Relaxed structures: Cmcm YGe3(010) on Fm-3m Cu(100)

2 cells of YGe3(010) on 5 of Cu(100), with [10-1] along [01-3]; the film is strained by +2.7% and −0.2% in the plane and −0.6% along its normal. The learned potential PET-MAD placed the film on the substrate, for up to three pairs of terminations. DFT then relaxed up to 6 Å on each side of the interface, with the rest of the substrate held and the rest of the film rigid, and the same atoms of each slab alone.

The interface (35 Cu, 24 Ge and 8 Y atoms), relaxed in r2SCAN+rVV10:
67
Lattice="2.5239 5.0479 0 -5.0479 2.5239 0 0 0 44.8" pbc="T T F"
Cu -2.524 2.523 6.892
Cu 0 2.523 6.892
Cu -2.524 5.047 6.892
Cu 0 5.047 6.892
Cu -2.524 7.57 6.892
Cu -1.263 1.261 8.61
Cu -3.787 3.784 8.61
Cu -1.263 3.784 8.61
Cu 1.261 3.784 8.61
Cu -1.263 6.308 8.61
Cu 0.001 0.001 10.388
Cu -2.523 2.525 10.388
Cu 0.001 2.525 10.388
Cu -2.523 5.049 10.388
Cu 0.001 5.049 10.388
Cu -1.262 1.262 12.142
Cu -3.786 3.786 12.142
Cu -1.262 3.786 12.142
Cu 1.262 3.786 12.142
Cu -1.262 6.31 12.142
Cu -0.001 0 13.908
Cu -2.518 2.514 13.918
Cu 0.009 2.53 13.914
Cu -2.534 5.043 13.915
Cu -0.006 5.059 13.918
Cu -1.234 1.261 15.691
Cu -3.79 3.76 15.686
Cu -1.26 3.786 15.664
Cu 1.263 3.813 15.688
Cu -1.29 6.312 15.689
Cu -2.497 2.49 17.44
Cu 0.038 2.555 17.448
Cu -2.562 5.016 17.438
Cu -0.03 5.088 17.446
Cu 2.523 5.046 17.638
Ge -1.032 1.731 19.429
Ge -3.308 3.519 19.445
Ge -1.525 5.824 19.436
Ge 0.758 4.048 19.452
Y 2.511 5.042 21.719
Y -1.276 3.778 21.759
Ge 1.249 2.518 22.671
Ge -0.014 6.302 22.679
Ge -3.168 3.148 24.261
Ge 0.618 4.41 24.261
Y -0.644 1.884 25.211
Y -1.906 5.67 25.211
Ge 1.248 2.515 27.445
Ge -0.014 6.301 27.445
Ge -1.275 3.775 27.476
Ge 2.511 5.037 27.476
Ge 1.251 2.512 29.913
Ge -1.275 3.778 29.943
Ge 2.511 5.04 29.943
Ge -0.011 6.298 29.913
Y -3.166 3.144 32.178
Y 0.62 4.406 32.178
Ge -0.642 1.884 33.126
Ge -1.904 5.67 33.126
Ge -1.273 3.778 34.736
Ge 2.513 5.04 34.736
Y 1.251 2.513 35.582
Y -0.011 6.299 35.582
Ge -0.641 1.873 38.011
Ge -3.141 3.157 38.021
Ge 0.645 4.419 38.021
Ge -1.903 5.659 38.011

The strained slab of Cmcm YGe3(010) alone (24 Ge and 8 Y atoms), relaxed in r2SCAN+rVV10:
32
Lattice="2.5239 5.0479 0 -5.0479 2.5239 0 0 0 33.6" pbc="T T F"
Ge -0.857 2.527 7.246
Ge -1.701 5.059 7.248
Ge 1.246 2.499 8.616
Ge 0.001 6.291 8.616
Y 2.513 5.034 9.957
Y -1.275 3.78 10.062
Ge 1.246 2.518 11.083
Ge -0.013 6.305 11.083
Ge -3.167 3.15 12.607
Ge 0.619 4.412 12.607
Y -0.643 1.887 13.558
Y -1.905 5.672 13.558
Ge 1.249 2.517 15.792
Ge -1.275 3.777 15.823
Ge 2.511 5.039 15.823
Ge -0.013 6.303 15.792
Ge 1.252 2.514 18.26
Ge -1.274 3.78 18.29
Ge 2.511 5.042 18.29
Ge -0.01 6.3 18.26
Y -3.165 3.146 20.525
Y 0.621 4.408 20.525
Ge -0.641 1.886 21.473
Ge -1.903 5.672 21.473
Ge -1.272 3.78 23.083
Ge 2.514 5.042 23.083
Y 1.251 2.515 23.929
Y -0.011 6.301 23.929
Ge -0.64 1.875 26.358
Ge -3.14 3.159 26.368
Ge 0.646 4.421 26.368
Ge -1.902 5.661 26.358

The interface (35 Cu, 24 Ge and 8 Y atoms), relaxed in r2SCAN+rVV10:
67
Lattice="2.5239 5.0479 0 -5.0479 2.5239 0 0 0 44.8" pbc="T T F"
Cu -2.524 2.523 7.07
Cu 0 2.523 7.07
Cu -2.524 5.047 7.07
Cu 0 5.047 7.07
Cu -2.524 7.57 7.07
Cu -1.263 1.261 8.788
Cu -3.787 3.784 8.788
Cu -1.263 3.784 8.788
Cu 1.261 3.784 8.788
Cu -1.263 6.308 8.788
Cu 0.001 0.001 10.566
Cu -2.523 2.525 10.566
Cu 0.001 2.525 10.566
Cu -2.523 5.049 10.566
Cu 0.001 5.049 10.566
Cu -1.262 1.262 12.32
Cu -3.786 3.786 12.32
Cu -1.262 3.786 12.32
Cu 1.262 3.786 12.32
Cu -1.262 6.31 12.32
Cu -0.002 0.006 14.093
Cu -2.523 2.524 14.096
Cu 0.002 2.519 14.093
Cu -2.518 5.044 14.1
Cu -0.005 5.053 14.1
Cu 1.262 3.786 15.836
Cu -1.261 1.273 15.89
Cu -3.785 3.777 15.889
Cu -1.27 3.759 15.878
Cu -1.252 6.338 15.877
Cu -0.001 5.005 17.585
Cu -2.521 5.093 17.583
Cu -0.015 0.015 17.699
Cu 0.016 2.509 17.703
Cu -2.523 2.526 17.839
Ge -1.479 0.901 19.512
Ge -3.56 4.155 19.515
Ge -0.902 3.732 19.569
Ge -1.617 6.371 19.567
Ge -1.426 0.786 22.013
Ge -3.615 4.272 22.015
Ge -0.668 3.313 22.064
Ge -1.848 6.792 22.064
Y -2.52 2.529 24.268
Y 1.266 3.791 24.268
Ge 0.004 1.269 25.216
Ge -1.258 5.055 25.216
Ge -0.629 3.164 26.806
Ge -1.891 6.95 26.806
Y -3.153 4.424 27.757
Y 0.633 5.686 27.757
Ge 0.001 1.269 29.991
Ge -2.522 2.529 30.022
Ge 1.263 3.791 30.022
Ge -1.261 5.055 29.991
Ge 0.004 1.266 32.459
Ge -2.522 2.532 32.489
Ge 1.264 3.794 32.489
Ge -1.258 5.052 32.459
Y -0.626 3.16 34.699
Y -1.888 6.946 34.699
Ge -3.149 4.424 35.652
Ge 0.637 5.686 35.652
Ge -2.519 2.53 37.373
Ge 1.267 3.792 37.373
Y 0.004 1.27 37.876
Y -1.258 5.056 37.876

The strained slab of Cmcm YGe3(010) alone (24 Ge and 8 Y atoms), relaxed in r2SCAN+rVV10:
32
Lattice="2.5239 5.0479 0 -5.0479 2.5239 0 0 0 32" pbc="T T F"
Ge -0.619 3.166 6.848
Ge -3.146 4.43 6.792
Ge 0.641 5.692 6.796
Ge -1.882 6.955 6.848
Ge -0.624 3.171 9.333
Ge -3.135 4.432 9.272
Ge 0.646 5.692 9.274
Ge -1.885 6.954 9.333
Y -2.514 2.536 11.584
Y 1.272 3.798 11.584
Ge 0.01 1.275 12.532
Ge -1.252 5.061 12.532
Ge -0.623 3.171 14.123
Ge -1.885 6.957 14.123
Y -3.147 4.431 15.073
Y 0.639 5.693 15.073
Ge 0.007 1.275 17.307
Ge -2.516 2.535 17.338
Ge 1.27 3.797 17.338
Ge -1.255 5.061 17.307
Ge 0.011 1.273 19.775
Ge -2.516 2.539 19.805
Ge 1.27 3.801 19.805
Ge -1.251 5.059 19.775
Y -0.619 3.166 22.015
Y -1.881 6.952 22.015
Ge -3.143 4.431 22.968
Ge 0.643 5.693 22.968
Ge -2.513 2.537 24.69
Ge 1.273 3.799 24.69
Y 0.011 1.277 25.192
Y -1.251 5.063 25.192

The interface (35 Cu, 24 Ge and 8 Y atoms), relaxed in r2SCAN+rVV10:
67
Lattice="2.5239 5.0479 0 -5.0479 2.5239 0 0 0 44.8" pbc="T T F"
Cu -2.524 2.523 6.753
Cu 0 2.523 6.753
Cu -2.524 5.047 6.753
Cu 0 5.047 6.753
Cu -2.524 7.57 6.753
Cu -1.263 1.261 8.471
Cu -3.787 3.784 8.471
Cu -1.263 3.784 8.471
Cu 1.261 3.784 8.471
Cu -1.263 6.308 8.471
Cu 0.001 0.001 10.249
Cu -2.523 2.525 10.249
Cu 0.001 2.525 10.249
Cu -2.523 5.049 10.249
Cu 0.001 5.049 10.249
Cu -1.262 1.262 12.003
Cu -3.786 3.786 12.003
Cu -1.262 3.786 12.003
Cu 1.262 3.786 12.003
Cu -1.262 6.31 12.003
Cu -0.004 0.006 13.776
Cu -2.517 2.519 13.782
Cu -0.01 2.52 13.783
Cu -2.519 5.052 13.802
Cu 0.002 5.054 13.781
Cu -3.825 3.758 15.517
Cu 1.245 3.847 15.529
Cu -1.239 3.745 15.556
Cu -1.205 6.326 15.56
Cu -1.284 1.266 15.655
Cu -2.53 5.044 17.049
Cu 0.067 2.551 17.306
Cu -2.514 7.542 17.349
Cu -2.576 2.583 17.434
Cu -0.035 5.018 17.488
Y -2.358 5.326 19.634
Y -1.08 1.502 19.661
Ge -3.596 2.777 20.285
Ge 0.158 4.059 20.297
Ge 0.812 2.145 21.963
Ge -0.462 5.952 21.967
Y -1.714 3.421 22.898
Y 2.064 4.676 22.898
Ge -3.613 2.791 25.127
Ge 0.173 4.053 25.127
Ge -1.088 1.526 25.158
Ge -2.35 5.312 25.158
Ge -1.088 1.53 27.625
Ge -3.609 2.788 27.595
Ge 0.177 4.05 27.595
Ge -2.35 5.316 27.625
Y 0.807 2.158 29.86
Y -0.454 5.944 29.86
Ge -1.717 3.421 30.807
Ge 2.069 4.683 30.807
Ge -1.088 1.531 32.398
Ge -2.35 5.317 32.398
Y -3.611 2.791 33.349
Y 0.174 4.053 33.349
Ge 0.816 2.163 35.635
Ge -1.724 3.417 35.604
Ge 2.062 4.679 35.604
Ge -0.446 5.949 35.635
Ge 0.804 2.157 38.125
Ge -1.717 3.418 38.105
Ge 2.069 4.679 38.105
Ge -0.458 5.942 38.125

The strained slab of Cmcm YGe3(010) alone (24 Ge and 8 Y atoms), relaxed in r2SCAN+rVV10:
32
Lattice="2.5239 5.0479 0 -5.0479 2.5239 0 0 0 32" pbc="T T F"
Y -1.093 1.537 6.772
Y -2.355 5.323 6.772
Ge -3.617 2.799 7.325
Ge 0.169 4.061 7.325
Ge 0.799 2.167 9.032
Ge -0.463 5.954 9.032
Y -1.725 3.429 9.976
Y 2.062 4.691 9.976
Ge -1.094 1.536 12.226
Ge -3.619 2.8 12.194
Ge 0.167 4.062 12.194
Ge -2.356 5.322 12.226
Ge -1.094 1.54 14.693
Ge -3.616 2.798 14.663
Ge 0.17 4.06 14.663
Ge -2.356 5.326 14.693
Y 0.801 2.168 16.927
Y -0.461 5.953 16.927
Ge -1.723 3.431 17.875
Ge 2.063 4.693 17.875
Ge -1.094 1.541 19.465
Ge -2.356 5.327 19.465
Y -3.618 2.801 20.416
Y 0.168 4.063 20.416
Ge 0.81 2.173 22.703
Ge -1.73 3.427 22.672
Ge 2.055 4.689 22.672
Ge -0.452 5.959 22.703
Ge 0.798 2.166 25.193
Ge -1.723 3.427 25.172
Ge 2.063 4.689 25.172
Ge -0.464 5.952 25.193
